Relaxed structures: Si0.5Ge0.46875Sn0.03125/Si0.25Ge0.75 on Si0.25Ge0.75(110)

Each layer is strained to the substrate's lattice, and an alloy is one quasirandom cell.

Bulk Si0.5Ge0.46875Sn0.03125, strained in its (110) plane (15 Ge, 16 Si and 1 Sn atoms), relaxed in r2SCAN+rVV10:
32
Lattice="7.9139 0 0 0 11.192 0 0 0 7.8433" pbc="T T T"
Si 0.028 0.022 1.007
Si 3.926 0.033 0.955
Si 1.965 4.22 0.982
Ge 5.953 4.224 0.982
Si 0.033 5.568 0.952
Si 3.928 5.572 1.008
Si 1.976 9.854 0.98
Ge 5.934 9.855 0.981
Ge 3.944 1.506 2.829
Si 0.014 1.428 2.908
Si 1.937 2.842 2.915
Si 5.976 2.792 2.91
Ge 0.016 6.948 2.894
Si 3.939 6.969 2.91
Ge 5.919 8.338 2.906
Ge 1.992 8.396 2.908
Ge 0.03 0.012 4.869
Sn 3.933 0.017 4.931
Ge 5.935 4.143 4.903
Si 1.978 4.15 4.903
Ge 0.03 5.568 4.932
Ge 3.926 5.569 4.871
Si 1.891 9.717 4.9
Ge 6.023 9.714 4.9
Ge 0.015 1.427 6.893
Si 1.993 2.845 6.893
Si 5.923 2.794 6.897
Si 0.016 6.949 6.91
Ge 3.939 6.97 6.892
Ge 5.979 8.339 6.897
Ge 1.93 8.398 6.895
Si 3.945 1.509 6.981

A superlattice of the two layers (78 Ge, 48 Si and 2 Sn atoms), relaxed in r2SCAN:
128
Lattice="7.9139 0 0 0 11.192 0 0 0 31.4878" pbc="T T T"
Si 0.019 5.567 0.946
Ge 5.933 9.828 0.944
Si 0.021 0.015 1
Si 3.935 0.004 0.951
Si 1.971 4.24 0.988
Ge 5.945 4.21 0.98
Si 3.939 5.581 0.991
Si 1.979 9.858 0.996
Ge 3.942 1.511 2.798
Si 0.014 1.424 2.896
Si 1.934 2.846 2.904
Si 5.977 2.785 2.906
Ge 0.016 6.931 2.894
Si 3.94 6.966 2.898
Ge 5.924 8.324 2.885
Ge 1.987 8.387 2.908
Ge 0.033 0.01 4.856
Sn 3.929 0.017 4.906
Si 1.978 4.139 4.897
Ge 5.934 4.136 4.896
Ge 0.031 5.557 4.931
Ge 3.924 5.561 4.858
Si 1.889 9.712 4.892
Ge 6.023 9.714 4.874
Ge 0.015 1.424 6.88
Si 1.994 2.838 6.884
Si 5.921 2.787 6.887
Si 0.015 6.943 6.902
Ge 3.938 6.966 6.879
Ge 5.98 8.336 6.877
Ge 1.929 8.392 6.884
Si 3.943 1.502 6.966
Si 0.029 0.015 8.832
Si 3.925 0.025 8.782
Si 1.965 4.217 8.811
Ge 5.951 4.219 8.813
Si 0.031 5.564 8.788
Si 3.927 5.569 8.839
Ge 5.934 9.85 8.809
Si 1.976 9.851 8.806
Si 0.015 1.421 10.726
Ge 3.941 1.494 10.661
Si 1.937 2.834 10.734
Si 5.975 2.778 10.732
Ge 0.017 6.949 10.728
Si 3.937 6.967 10.741
Ge 5.917 8.337 10.743
Ge 1.994 8.397 10.733
Ge 0.03 0.012 12.689
Si 1.977 4.142 12.715
Ge 5.934 4.137 12.714
Ge 3.927 5.555 12.695
Si 1.888 9.715 12.724
Ge 6.023 9.716 12.741
Sn 3.931 0.018 12.782
Ge 0.028 5.553 12.756
Ge 0.009 1.446 14.695
Si 1.992 2.845 14.699
Si 5.924 2.817 14.72
Si 0.007 6.92 14.739
Ge 3.944 6.957 14.714
Ge 1.925 8.348 14.68
Ge 5.981 8.319 14.728
Si 3.951 1.538 14.816
Ge 0.005 0.009 16.677
Ge 3.952 0.036 16.669
Ge 1.975 4.237 16.666
Ge 5.939 4.243 16.652
Si 0.002 5.604 16.672
Si 3.954 5.614 16.708
Ge 1.985 9.785 16.656
Ge 5.928 9.788 16.686
Ge 5.93 2.822 18.648
Ge 7.909 6.985 18.629
Ge 2.015 8.362 18.645
Ge 3.962 1.394 18.68
Ge 7.911 1.411 18.67
Ge 1.986 2.831 18.686
Si 3.961 6.947 18.667
Ge 5.898 8.381 18.697
Si 2.009 4.24 20.63
Ge 0.02 5.584 20.632
Si 3.941 5.603 20.619
Ge 1.984 9.787 20.632
Ge 7.876 11.166 20.642
Ge 5.905 4.209 20.653
Si 5.931 9.753 20.671
Ge 3.996 11.171 20.659
Ge 3.986 1.438 22.612
Ge 7.888 1.44 22.605
Ge 1.987 2.847 22.582
Si 5.93 2.83 22.613
Ge 3.984 6.977 22.606
Ge 7.887 6.999 22.627
Ge 1.983 8.381 22.615
Si 5.931 8.392 22.593
Ge 3.963 0.014 24.581
Ge 7.909 0.008 24.591
Ge 5.932 4.232 24.563
Ge 1.983 4.259 24.59
Si 3.969 5.625 24.604
Si 7.904 5.605 24.575
Ge 1.987 9.792 24.592
Ge 5.928 9.763 24.566
Ge 7.908 6.965 26.54
Ge 3.965 1.409 26.566
Ge 7.91 1.413 26.584
Ge 1.984 2.841 26.601
Ge 5.934 2.829 26.567
Si 3.963 6.944 26.568
Ge 2.009 8.349 26.564
Ge 5.905 8.368 26.584
Si 3.938 5.607 28.527
Ge 1.985 9.782 28.543
Si 5.931 9.751 28.549
Ge 3.993 11.169 28.532
Si 2.011 4.235 28.559
Ge 5.905 4.207 28.581
Ge 0.023 5.585 28.554
Ge 7.88 11.162 28.553
Ge 3.979 1.401 30.509
Ge 7.895 1.418 30.534
Ge 1.992 2.84 30.514
Si 5.926 2.799 30.526
Ge 3.976 6.987 30.515
Ge 7.894 7.023 30.534
Si 5.928 8.409 30.486
Ge 1.986 8.424 30.562
